Relaxed structures from a DFT study of N on O's site in amorphous In-Ga-Zn oxide (In:Ga:Zn = 3:2:1)

They can include metastable forms and reference structures, such as a clean host or a free molecule. Learned potentials proposed many of the starting structures, and made any amorphous part.

A periodic cell (Ga24In36NO101Zn12, charge +1), relaxed in r2SCAN:
174
Lattice="13.0773 0 0 0 13.0773 0 0 0 13.0773" pbc="T T T"
O 7.248 1.025 0.124
In 1.049 4.032 0.222
O 1.043 10.43 0.351
O 5.457 6.872 0.498
Ga 11.835 1.383 0.601
In 10.228 8.231 0.79
O 3.153 12.49 0.788
In 8.925 5.088 0.89
O 12.523 8.243 0.946
In 8.927 12.672 0.947
O 2.861 5.063 0.991
Zn 6.973 8.068 1.067
O 3.152 8.934 1.093
O 1.85 2.256 1.32
O 0.004 0.153 1.363
O 7.623 11.12 1.387
In 12.359 11.227 1.371
O 4.876 1.424 1.681
O 5.56 4.066 1.731
Ga 1.221 8.998 1.669
In 6.874 2.255 1.835
O 10.425 6.305 1.77
In 3.661 3.145 1.87
O 11.387 2.457 2.035
O 10.468 11.486 2.05
O 0.233 4.651 2.073
O 7.824 6.591 2.158
In 12.447 6.508 2.297
O 5.968 9.235 2.322
O 8.532 3.661 2.353
Zn 4.154 12.828 2.443
O 8.769 0.872 2.539
O 1.365 7.258 2.575
Ga 4.254 8.642 2.633
Ga 2.605 5.849 2.678
In 5.959 5.839 2.671
O 9.656 8.752 2.679
Zn 1.145 0.785 2.845
Ga 9.751 2.387 2.864
N 0.108 10.009 3.003
Ga 12.682 3.31 3.118
O 4.17 6.836 3.103
Ga 6.773 10.839 3.122
O 5.814 12.445 3.326
Ga 9.942 10.372 3.418
O 2.711 0.129 3.657
O 2.895 4.248 3.662
In 9.377 6.982 3.805
O 0.475 11.274 3.83
O 6.677 2.243 3.939
O 8.477 11.255 4.012
O 0.58 2.119 4.067
O 3.626 9.528 4.112
O 11.712 7.073 4.214
Zn 9.179 0.098 4.393
O 11.693 3.943 4.474
Zn 12.718 8.732 4.504
Ga 6.208 0.624 4.645
O 6.33 5.122 4.56
O 9.484 2.259 4.674
Zn 2.14 10.618 4.728
O 11.093 0.092 4.851
In 7.887 3.738 4.85
O 11.118 10.088 4.897
Zn 1.864 3.3 5.005
O 6.273 10.389 5.017
O 9.283 5.377 5.115
Ga 12.093 11.698 5.149
Ga 3.134 0.388 5.395
O 8.727 8.303 5.451
Ga 4.872 9.376 5.537
O 7.63 0.043 5.727
O 4.799 1.04 5.731
O 5.707 7.713 5.692
In 11.234 2.213 5.801
In 11.812 5.514 5.795
In 4.829 5.793 5.757
O 1.014 9.363 5.805
Zn 7.821 11.028 5.943
O 2.938 6.437 5.962
O 2.958 11.79 6.032
O 2.403 1.791 6.415
O 0.896 3.826 6.639
Ga 7.289 8.01 6.58
O 0.244 6.58 6.715
Zn 2.388 8.099 6.688
In 10.26 9.029 6.704
O 12.618 11.624 6.918
O 8.051 3.368 6.964
O 10.964 3.924 7.114
Zn 1.76 5.439 7.147
O 3.875 9.457 7.102
O 9.341 10.875 7.12
O 12.513 1.321 7.16
O 10.771 6.953 7.231
O 4.875 4.306 7.259
In 9.331 5.286 7.33
In 7.97 1.092 7.503
Ga 0.549 10.114 7.483
O 9.99 1.221 7.597
Ga 0.926 2.231 7.573
In 4.185 2.165 7.552
O 7.638 6.463 7.58
Ga 3.538 11.272 7.698
O 7.071 9.347 7.839
O 11.982 9.212 7.961
Zn 6.577 3.61 8.119
O 6.101 1.612 8.215
Ga 12.534 7.388 8.155
In 11.403 12.849 8.171
O 1.32 8.466 8.34
O 3.746 0.182 8.472
O 1.839 11.078 8.558
O 2.412 5.819 8.886
O 4.982 11.182 8.901
In 10.461 2.799 8.983
In 8.451 10.686 9.039
O 7.549 12.623 9.022
O 5.312 7.189 9.074
Ga 5.587 12.977 9.161
O 1.15 1.61 9.314
In 4.345 5.226 9.256
Ga 6.985 6.497 9.296
O 3.84 3.151 9.389
O 9.711 4.828 9.415
In 5.532 9.243 9.375
O 9.624 8.987 9.614
O 6.505 4.704 9.684
O 10.598 11.566 9.66
Zn 11.355 9.752 9.809
O 12.588 6.659 9.869
In 2.176 12.869 9.873
O 12.171 3.515 9.99
O 11.359 0.899 10.135
O 8.607 2.385 10.081
In 2.136 9.187 10.081
Ga 12.886 1.919 10.637
In 1.427 5.612 10.621
O 7.242 9.693 10.622
O 13.051 9.545 10.723
O 5.788 0.623 10.822
O 7.97 6.683 10.792
In 8.28 4.339 10.931
In 11.31 5.242 10.881
In 7.815 0.807 11.103
Ga 3.346 2.728 11.064
Ga 8.85 8.24 11.101
O 4.089 9.069 11.089
O 2.255 11.044 11.142
O 4.029 5.637 11.345
Ga 10.691 12.518 11.345
O 0.526 12.936 11.347
O 1.799 3.692 11.374
O 3.076 0.916 11.473
O 1.812 7.576 11.566
Ga 0.381 11.075 11.75
O 8.761 12.087 11.79
O 10.624 7.69 11.898
In 12.769 7.777 11.923
O 9.967 4.551 12.259
O 13.012 5.604 12.254
In 3.788 7.427 12.402
O 11.671 11.26 12.37
O 12.971 2.236 12.515
O 4.479 2.881 12.503
In 7.188 10.657 12.473
O 5.33 11.517 12.63
In 5.006 0.619 12.748
O 7.332 4.371 12.763
In 5.326 4.781 12.751
In 3.462 10.68 12.808
O 10.422 0.637 12.873
O 8.35 8.752 12.91
In 1.652 0.65 13.025

A periodic cell (Ga24In36NO101Zn12, charge +1), relaxed in HSE06:
174
Lattice="13.0773 0 0 0 13.0773 0 0 0 13.0773" pbc="T T T"
O 7.236 1.049 0.136
In 1.038 4.03 0.218
O 1.023 10.435 0.354
O 5.433 6.887 0.466
Ga 11.839 1.384 0.602
In 10.214 8.237 0.799
O 3.134 12.502 0.79
In 8.922 5.096 0.89
O 12.53 8.228 0.946
In 8.939 12.671 0.95
O 2.836 5.046 0.99
Zn 6.954 8.051 1.064
O 3.136 8.959 1.087
O 1.858 2.26 1.294
O 0.01 0.16 1.359
O 7.62 11.142 1.369
In 12.365 11.244 1.369
O 4.863 1.445 1.665
O 5.551 4.079 1.725
Ga 1.204 8.999 1.67
In 6.855 2.265 1.833
O 10.409 6.315 1.772
In 3.65 3.163 1.859
O 11.378 2.447 2.041
O 0.175 4.647 2.038
O 10.471 11.457 2.031
O 7.8 6.58 2.176
O 8.527 3.639 2.304
In 12.439 6.512 2.292
O 5.959 9.254 2.3
Zn 4.15 12.853 2.441
O 8.782 0.854 2.54
O 1.36 7.253 2.57
Ga 4.251 8.651 2.608
In 5.955 5.821 2.706
Ga 2.61 5.858 2.663
O 9.666 8.74 2.688
Zn 1.171 0.812 2.83
Ga 9.735 2.379 2.849
N 0.113 10.036 3.006
Ga 12.661 3.32 3.116
O 4.177 6.843 3.06
Ga 6.77 10.845 3.106
O 5.81 12.447 3.327
Ga 9.947 10.364 3.412
O 2.881 4.252 3.638
O 2.723 0.153 3.669
In 9.376 6.975 3.806
O 0.476 11.246 3.843
O 6.698 2.235 3.927
O 0.591 2.144 4.037
O 8.479 11.244 3.992
O 3.63 9.515 4.101
O 11.721 7.058 4.211
Zn 9.191 0.091 4.382
O 11.72 3.946 4.505
Zn 12.716 8.735 4.487
Ga 6.212 0.624 4.64
O 6.292 5.079 4.577
O 9.493 2.276 4.66
Zn 2.149 10.6 4.751
O 11.095 0.083 4.866
In 7.877 3.726 4.871
O 11.117 10.086 4.896
Zn 1.864 3.3 5
O 6.278 10.371 4.998
O 9.25 5.37 5.102
Ga 12.093 11.691 5.162
Ga 3.152 0.388 5.403
O 8.738 8.283 5.458
Ga 4.879 9.358 5.516
O 7.638 0.044 5.712
O 4.816 1.039 5.739
O 5.722 7.7 5.693
In 11.216 2.225 5.81
In 11.828 5.519 5.805
In 4.851 5.791 5.814
O 1.003 9.356 5.817
Zn 7.826 11.023 5.914
O 2.965 6.424 5.997
O 2.957 11.797 6.04
O 2.424 1.78 6.432
Ga 7.299 8.002 6.584
O 0.927 3.811 6.651
O 0.247 6.56 6.742
Zn 2.386 8.093 6.697
In 10.268 9.019 6.694
O 12.603 11.618 6.935
O 8.051 3.352 6.966
O 10.955 3.927 7.112
O 3.868 9.455 7.064
O 9.322 10.831 7.111
O 12.5 1.327 7.152
Zn 1.77 5.429 7.173
O 10.776 6.946 7.214
O 4.887 4.298 7.286
In 9.336 5.285 7.318
In 7.962 1.065 7.492
Ga 0.544 10.109 7.492
O 9.977 1.22 7.62
In 4.195 2.147 7.577
Ga 0.93 2.212 7.563
O 7.646 6.449 7.573
Ga 3.535 11.251 7.694
O 7.07 9.311 7.862
O 11.977 9.2 7.962
Zn 6.586 3.593 8.14
O 6.112 1.602 8.226
Ga 12.534 7.385 8.163
In 11.407 12.864 8.182
O 1.317 8.473 8.354
O 3.763 0.171 8.495
O 1.843 11.077 8.562
O 2.426 5.803 8.912
O 4.983 11.159 8.881
In 10.436 2.799 8.985
In 8.439 10.672 9.023
O 7.542 12.597 8.979
O 5.321 7.184 9.082
Ga 5.604 12.947 9.162
O 1.142 1.587 9.304
In 4.357 5.22 9.27
Ga 6.994 6.501 9.283
O 3.851 3.148 9.397
O 9.718 4.822 9.405
In 5.539 9.236 9.39
O 9.611 9.01 9.634
O 10.593 11.577 9.649
O 6.522 4.714 9.687
Zn 11.347 9.765 9.809
O 12.58 6.656 9.874
In 2.194 12.87 9.88
O 12.149 3.479 9.982
O 11.359 0.882 10.141
O 8.618 2.405 10.134
In 2.119 9.194 10.092
Ga 12.882 1.894 10.631
In 1.451 5.628 10.643
O 7.228 9.723 10.632
O 13.046 9.546 10.736
O 5.816 0.562 10.834
O 7.989 6.706 10.765
In 8.294 4.379 10.931
In 11.337 5.207 10.86
In 7.814 0.842 11.139
Ga 3.349 2.742 11.072
Ga 8.851 8.258 11.118
O 4.074 9.067 11.054
O 2.255 11.041 11.152
O 4.034 5.641 11.347
Ga 10.679 12.521 11.342
O 0.551 12.939 11.345
O 1.807 3.707 11.383
O 3.086 0.928 11.477
O 1.809 7.583 11.571
Ga 0.379 11.08 11.753
O 8.75 12.121 11.795
O 10.628 7.767 11.919
In 12.759 7.772 11.923
O 9.968 4.62 12.247
O 13.016 5.602 12.231
In 3.802 7.445 12.362
O 11.678 11.289 12.366
O 12.965 2.232 12.506
O 4.511 2.894 12.481
In 7.174 10.682 12.47
In 5.005 0.627 12.743
O 7.336 4.434 12.748
O 5.311 11.517 12.662
In 5.331 4.798 12.753
In 3.443 10.7 12.827
O 10.424 0.636 12.884
O 8.332 8.758 12.917
In 1.654 0.658 13.015

A periodic cell (Ga24In36O102Zn12), relaxed in r2SCAN:
174
Lattice="13.0773 0 0 0 13.0773 0 0 0 13.0773" pbc="T T T"
In 1.682 0.614 0.067
O 7.289 1.107 0.06
In 1.135 3.976 0.249
O 5.434 6.882 0.513
O 0.849 10.385 0.476
Ga 11.883 1.349 0.638
In 10.277 8.298 0.784
In 8.88 5.138 0.88
O 12.52 8.096 0.891
O 3.001 4.887 1.025
Zn 6.978 8.077 1.02
O 3.149 8.881 1.021
In 9.138 12.567 0.951
O 2.841 12.275 1.139
O 1.907 2.269 1.317
O 7.716 11.132 1.348
O 0.047 0.205 1.464
O 4.883 1.382 1.542
Ga 1.219 8.746 1.513
In 6.876 2.242 1.785
O 5.482 3.974 1.812
O 10.391 6.322 1.787
O 11.377 2.444 2.048
O 0.235 4.582 2.05
O 10.774 11.365 2.048
In 12.841 11.286 2.082
O 7.796 6.624 2.173
O 5.961 9.279 2.245
In 3.63 2.917 2.281
O 8.502 3.658 2.311
In 12.431 6.421 2.283
O 1.397 7.057 2.413
Zn 4.177 12.821 2.396
O 8.832 0.822 2.497
Ga 2.682 5.766 2.64
In 5.952 5.809 2.641
Ga 4.255 8.643 2.587
O 9.691 8.783 2.68
Ga 9.727 2.39 2.823
Zn 1.119 0.709 3.136
Ga 12.653 3.304 3.134
O 4.182 6.837 3.1
O 0.675 9.614 3.055
Ga 6.811 10.852 3.064
O 5.813 12.442 3.307
Ga 10.037 10.39 3.432
O 3.021 0.903 3.597
O 2.887 4.262 3.791
In 9.381 7.006 3.777
O 6.647 2.224 3.891
O 8.542 11.278 3.945
O 3.628 9.581 4.034
O 0.517 12.055 4.02
O 0.492 2.168 4.186
O 11.762 7.104 4.194
Zn 9.179 0.134 4.388
O 11.686 4.044 4.46
O 6.282 5.107 4.545
Zn 1.969 10.608 4.524
Ga 6.202 0.615 4.633
O 9.471 2.328 4.635
Zn 12.81 8.702 4.563
In 7.867 3.765 4.808
O 11.31 10.182 4.835
O 11.005 0.18 5.021
O 6.323 10.382 4.95
Zn 1.805 3.319 5.108
O 9.238 5.421 5.1
Ga 12.177 11.901 5.233
Ga 3.182 0.477 5.366
O 8.779 8.349 5.42
Ga 4.863 9.422 5.45
O 5.721 7.759 5.644
O 7.643 0.059 5.687
O 4.88 0.965 5.85
In 11.224 2.296 5.802
In 11.834 5.583 5.812
In 4.818 5.848 5.754
O 1.004 9.467 5.847
Zn 7.85 11.047 5.881
O 2.909 11.845 5.863
O 2.935 6.5 5.997
O 2.412 1.817 6.453
Ga 7.315 8.051 6.519
O 0.252 6.658 6.737
Zn 2.389 8.178 6.692
In 10.334 9.08 6.671
O 0.915 3.867 6.765
O 8.033 3.391 6.915
O 3.854 9.527 6.997
O 9.345 10.865 7.045
O 12.617 11.692 7.009
O 10.963 4.003 7.109
O 12.503 1.414 7.196
O 4.866 4.347 7.248
Zn 1.765 5.509 7.197
O 10.778 7.006 7.219
In 9.326 5.34 7.316
In 7.947 1.149 7.447
O 7.612 6.486 7.524
Ga 0.526 10.166 7.54
O 9.965 1.335 7.598
In 4.199 2.177 7.572
Ga 3.498 11.346 7.572
Ga 0.948 2.246 7.66
O 7.109 9.318 7.841
O 11.969 9.268 8.037
Zn 6.58 3.68 8.072
In 11.359 12.94 8.148
Ga 12.548 7.454 8.203
O 6.111 1.681 8.288
O 1.325 8.517 8.357
O 3.724 0.203 8.507
O 1.881 11.113 8.574
O 5.006 11.199 8.694
O 2.423 5.899 8.929
O 7.563 12.635 8.853
In 10.441 2.865 8.994
In 8.455 10.706 8.992
O 5.278 7.232 9.062
Ga 5.623 12.944 9.058
Ga 6.966 6.571 9.242
O 3.699 3.186 9.32
In 4.343 5.24 9.263
In 5.52 9.298 9.317
O 1.141 1.559 9.388
O 9.69 4.877 9.421
O 10.454 11.654 9.523
O 6.49 4.77 9.634
O 9.632 9.061 9.693
O 12.594 6.651 9.88
O 12.162 3.499 10.012
Zn 11.325 9.915 9.974
In 2.169 12.822 9.958
O 11.348 0.91 10.145
O 8.587 2.468 10.096
In 2.121 9.231 10.12
O 7.159 9.839 10.594
Ga 12.869 1.902 10.697
In 1.524 5.61 10.7
O 7.936 6.749 10.748
O 0.017 9.53 10.741
O 5.903 0.277 10.801
In 11.32 5.224 10.909
Ga 3.351 2.667 11.008
In 8.205 4.425 10.95
O 4.113 9.146 11.033
In 7.855 0.858 11.073
Ga 8.894 8.238 11.131
O 2.196 11.038 11.271
Ga 10.646 12.529 11.263
O 1.851 3.65 11.396
O 3.965 5.649 11.359
O 0.51 12.928 11.485
O 3.115 0.86 11.564
O 1.839 7.609 11.613
O 8.744 12.144 11.777
O 10.609 7.619 11.912
In 12.758 7.74 11.858
Ga 0.243 11.06 11.894
O 11.467 11.086 12.037
O 4.78 2.829 12.128
O 13.064 5.56 12.244
O 9.915 4.568 12.253
In 3.876 7.501 12.32
In 7.125 10.771 12.438
In 5.127 0.718 12.643
O 12.966 2.256 12.551
O 7.231 4.538 12.785
O 10.5 0.591 12.874
In 5.137 4.721 12.875
O 8.361 8.793 12.893
In 3.412 10.725 12.921
O 5.262 11.598 12.902

A periodic cell (Ga24In36NO101Zn12, net moment 1 μB), relaxed in r2SCAN:
174
Lattice="13.0773 0 0 0 13.0773 0 0 0 13.0773" pbc="T T T"
In 1.577 0.629 0.003
O 7.287 1.119 0.019
In 1.064 3.917 0.299
O 5.314 6.745 0.477
O 0.907 10.457 0.501
In 10.569 9.391 0.562
Ga 11.786 1.283 0.702
In 8.714 12.78 0.834
In 8.954 5.153 0.915
O 12.562 8.218 0.934
O 2.942 4.784 1.038
O 3.206 8.931 1.04
O 2.775 12.405 1.217
O 1.91 2.203 1.339
O 4.901 1.45 1.449
O 7.639 11.104 1.359
O 0.005 0.175 1.485
Zn 7.701 8.478 1.522
Ga 1.278 8.753 1.546
In 6.804 2.481 1.619
O 5.398 4.057 1.815
O 11.335 2.417 2.091
O 0.218 4.583 2.088
O 10.455 5.86 2.127
O 7.852 6.6 2.145
O 10.955 10.9 2.062
In 12.395 6.47 2.221
In 3.624 2.942 2.312
O 8.506 3.591 2.294
O 1.399 7.013 2.305
In 12.975 11.349 2.276
Zn 4.267 12.887 2.337
O 9.537 8.677 2.446
O 6.058 9.216 2.385
In 5.944 5.949 2.493
O 9.029 0.638 2.603
Ga 2.674 5.752 2.608
Ga 4.297 8.657 2.599
Zn 1.341 0.852 2.933
Ga 9.679 2.316 2.873
O 4.151 6.858 3.117
Ga 6.803 10.85 3.149
Ga 12.588 3.322 3.159
N 0.75 9.619 3.156
O 5.857 12.463 3.291
Ga 10.036 10.119 3.513
O 3.206 1.016 3.589
In 9.487 6.874 3.748
O 6.667 2.229 3.788
O 2.944 4.321 3.852
O 0.602 2.197 4.048
O 8.565 11.101 3.999
O 3.631 9.587 4.054
O 0.735 12.283 4.139
O 11.811 7.031 4.222
O 6.286 5.156 4.418
Zn 9.254 12.993 4.404
Ga 6.279 0.645 4.593
O 11.696 3.932 4.595
Zn 12.822 8.694 4.593
Zn 1.996 10.626 4.61
O 9.412 2.267 4.68
In 7.828 3.777 4.766
O 11.183 9.772 4.892
O 6.24 10.421 5.004
Zn 1.783 3.333 5.095
O 9.241 5.35 5.185
Ga 3.303 0.505 5.334
O 10.935 13.035 5.343
O 8.72 8.228 5.371
Ga 4.847 9.367 5.497
In 4.732 5.757 5.584
Ga 12.76 12.784 5.554
O 7.681 0.001 5.682
O 5.667 7.695 5.674
In 11.833 5.548 5.835
O 4.991 0.965 5.876
In 11.073 2.314 5.914
O 1.084 9.443 5.906
O 2.955 11.879 5.851
Zn 7.767 10.962 5.983
O 2.922 6.444 6.091
O 2.48 1.815 6.415
Ga 7.29 7.923 6.508
O 12.753 1.262 6.625
In 10.296 8.93 6.606
O 0.913 3.814 6.792
O 0.239 6.613 6.788
Zn 2.37 8.118 6.773
O 7.982 3.332 6.901
O 3.858 9.48 7.074
O 9.354 10.822 7.117
O 12.672 11.698 7.069
O 4.902 4.338 7.216
O 10.971 3.916 7.253
Zn 1.729 5.448 7.271
O 10.769 6.922 7.264
In 7.913 1.179 7.396
In 9.338 5.259 7.384
Ga 0.498 10.136 7.547
O 9.992 1.237 7.634
Ga 0.954 2.152 7.584
In 4.215 2.209 7.567
O 7.673 6.474 7.635
Ga 3.498 11.366 7.553
In 10.766 12.357 7.632
O 7.121 9.339 7.707
O 11.906 9.239 8.014
Zn 6.599 3.706 8.128
Ga 12.528 7.423 8.239
O 6.094 1.673 8.342
O 1.24 8.496 8.403
O 5.129 11.26 8.444
O 3.677 0.211 8.527
O 1.915 11.063 8.572
O 7.628 12.671 8.867
O 2.382 5.945 8.975
O 5.329 7.216 9.048
Ga 5.589 12.958 9.015
In 10.371 2.708 9.137
In 5.413 9.301 9.117
In 8.366 10.626 9.095
In 4.326 5.279 9.186
O 0.946 1.424 9.295
O 3.595 3.222 9.275
Ga 7.004 6.573 9.348
O 9.662 4.793 9.481
O 10.437 11.556 9.572
O 6.468 4.776 9.696
O 9.537 8.975 9.771
O 12.504 6.669 9.936
Zn 11.279 9.784 9.897
In 2.085 12.788 9.915
O 12.155 3.374 10.021
O 8.449 2.47 10.072
In 2.061 9.231 10.147
O 11.078 0.934 10.362
O 6.92 9.932 10.489
Ga 12.726 1.726 10.72
O 5.847 0.13 10.798
In 1.637 5.609 10.818
O 13.019 9.533 10.78
In 7.799 0.762 10.902
In 11.372 5.107 10.87
O 7.939 6.708 10.895
O 4.064 9.11 10.861
Ga 3.311 2.673 10.97
In 8.176 4.386 11.033
O 3.902 5.655 11.302
Ga 8.994 8.135 11.296
O 2.152 11.057 11.286
Ga 10.554 12.45 11.313
O 3.024 0.864 11.522
O 1.824 3.615 11.453
O 0.364 12.868 11.453
O 1.824 7.637 11.686
O 8.641 12.097 11.736
In 12.738 7.683 11.917
Ga 0.171 11.019 11.939
O 4.799 2.82 12.021
O 9.926 4.621 12.249
O 10.643 7.832 12.158
O 11.346 10.964 12.216
O 13.059 5.526 12.26
In 3.934 7.555 12.258
In 6.973 10.706 12.396
In 5.059 0.716 12.586
O 12.917 2.155 12.593
In 5.079 4.715 12.835
O 8.411 9.078 12.835
O 7.231 4.349 12.907
O 10.434 0.436 12.986
In 3.247 10.807 13.033
O 5.155 11.599 12.981

A periodic cell (Ga24In36NO101Zn12, net moment 1 μB), relaxed in HSE06:
174
Lattice="13.0773 0 0 0 13.0773 0 0 0 13.0773" pbc="T T T"
In 1.578 0.624 0.001
O 7.274 1.14 0.035
In 1.053 3.908 0.292
O 5.296 6.744 0.477
O 0.898 10.455 0.495
In 10.571 9.388 0.56
Ga 11.792 1.274 0.706
In 8.699 12.815 0.83
In 8.956 5.15 0.912
O 12.567 8.188 0.908
O 2.922 4.777 1.036
O 3.198 8.947 1.031
O 2.785 12.406 1.196
O 1.899 2.198 1.323
O 7.631 11.146 1.348
O 0.011 0.164 1.483
O 4.889 1.458 1.457
Zn 7.691 8.45 1.524
Ga 1.269 8.733 1.51
In 6.786 2.48 1.636
O 5.396 4.059 1.798
O 0.156 4.578 2.041
O 11.332 2.399 2.099
O 10.439 5.884 2.123
O 10.98 10.852 2.063
O 8.51 3.564 2.239
In 12.385 6.471 2.222
O 7.83 6.578 2.159
In 3.6 2.96 2.274
O 1.392 7.002 2.296
In 12.982 11.342 2.268
O 9.524 8.664 2.447
O 6.053 9.237 2.363
Zn 4.252 12.906 2.354
In 5.93 5.931 2.51
O 9.053 0.627 2.607
Ga 2.679 5.759 2.598
Ga 4.297 8.667 2.584
Zn 1.328 0.85 2.941
Ga 9.671 2.312 2.866
O 4.153 6.868 3.09
N 0.712 9.586 3.119
Ga 6.805 10.858 3.137
Ga 12.572 3.331 3.152
O 5.849 12.464 3.304
Ga 10.034 10.098 3.507
O 3.188 1.012 3.598
In 9.479 6.864 3.75
O 6.709 2.221 3.784
O 2.918 4.312 3.814
O 0.601 2.216 4.025
O 3.633 9.585 4.045
O 8.572 11.095 3.982
O 0.713 12.264 4.143
O 11.817 7.015 4.221
O 6.248 5.119 4.427
Zn 9.261 12.985 4.4
Ga 6.284 0.65 4.592
O 11.72 3.944 4.609
Zn 12.823 8.687 4.609
O 9.43 2.293 4.672
Zn 2.021 10.643 4.665
In 7.818 3.771 4.791
O 11.173 9.752 4.889
O 6.255 10.405 4.991
Zn 1.78 3.331 5.089
O 9.203 5.349 5.175
Ga 3.317 0.527 5.344
O 8.727 8.224 5.385
O 10.921 13.027 5.369
Ga 4.855 9.365 5.48
In 4.764 5.769 5.644
Ga 12.743 12.772 5.558
O 7.684 0.005 5.678
O 5.682 7.697 5.682
In 11.854 5.553 5.841
O 5 1.006 5.862
In 11.072 2.325 5.916
O 1.075 9.449 5.912
O 2.979 11.908 5.874
Zn 7.782 10.966 5.958
O 2.948 6.441 6.119
O 2.497 1.821 6.434
Ga 7.298 7.933 6.521
O 12.758 1.272 6.592
In 10.301 8.928 6.602
O 0.934 3.808 6.799
O 0.244 6.606 6.806
Zn 2.375 8.125 6.78
O 7.98 3.315 6.904
O 3.856 9.494 7.042
O 9.351 10.811 7.118
O 12.656 11.701 7.08
O 10.965 3.919 7.242
O 4.909 4.341 7.245
O 10.774 6.92 7.238
Zn 1.738 5.447 7.29
In 7.911 1.165 7.393
In 9.349 5.262 7.372
O 9.986 1.23 7.645
Ga 0.952 2.142 7.574
In 4.217 2.202 7.593
O 7.69 6.473 7.629
Ga 0.496 10.141 7.555
Ga 3.498 11.354 7.565
In 10.751 12.348 7.63
O 7.116 9.33 7.734
O 11.904 9.236 8.012
Zn 6.603 3.685 8.145
Ga 12.525 7.43 8.239
O 6.101 1.66 8.33
O 1.243 8.507 8.415
O 3.69 0.212 8.543
O 5.099 11.242 8.495
O 1.909 11.075 8.57
O 7.611 12.664 8.864
O 2.391 5.915 9.002
O 5.344 7.215 9.045
Ga 5.59 12.947 9.029
In 10.358 2.696 9.14
In 8.36 10.627 9.093
In 4.341 5.279 9.201
In 5.43 9.296 9.153
O 0.941 1.41 9.285
O 3.641 3.219 9.303
Ga 7.016 6.571 9.335
O 9.669 4.779 9.462
O 10.418 11.565 9.566
O 6.486 4.782 9.697
O 9.525 8.996 9.78
O 12.452 6.69 9.93
Zn 11.271 9.795 9.901
In 2.095 12.788 9.92
O 12.136 3.349 10.014
O 8.463 2.477 10.107
In 2.053 9.225 10.16
O 11.077 0.924 10.373
O 6.924 9.959 10.504
Ga 12.723 1.708 10.714
O 5.842 0.19 10.799
In 11.387 5.09 10.842
In 1.679 5.603 10.849
O 4.054 9.078 10.848
O 13.02 9.53 10.788
In 7.786 0.782 10.91
O 7.955 6.726 10.871
Ga 3.324 2.673 10.991
In 8.2 4.414 11.024
O 3.921 5.657 11.308
Ga 8.991 8.152 11.299
O 2.165 11.047 11.282
Ga 10.541 12.45 11.317
O 3.025 0.865 11.528
O 1.838 3.613 11.464
O 0.388 12.858 11.454
O 1.824 7.629 11.69
O 8.628 12.133 11.74
In 12.727 7.668 11.896
Ga 0.169 11.016 11.939
O 4.79 2.824 12.06
O 9.935 4.684 12.234
O 13.071 5.516 12.215
O 10.643 7.879 12.153
O 11.343 10.968 12.202
In 3.934 7.552 12.257
In 6.985 10.717 12.408
In 5.056 0.718 12.598
O 12.914 2.14 12.585
In 5.116 4.726 12.823
O 8.399 9.081 12.844
O 7.246 4.398 12.878
O 5.152 11.6 12.94
O 10.437 0.424 13.003
In 3.25 10.816 13.026
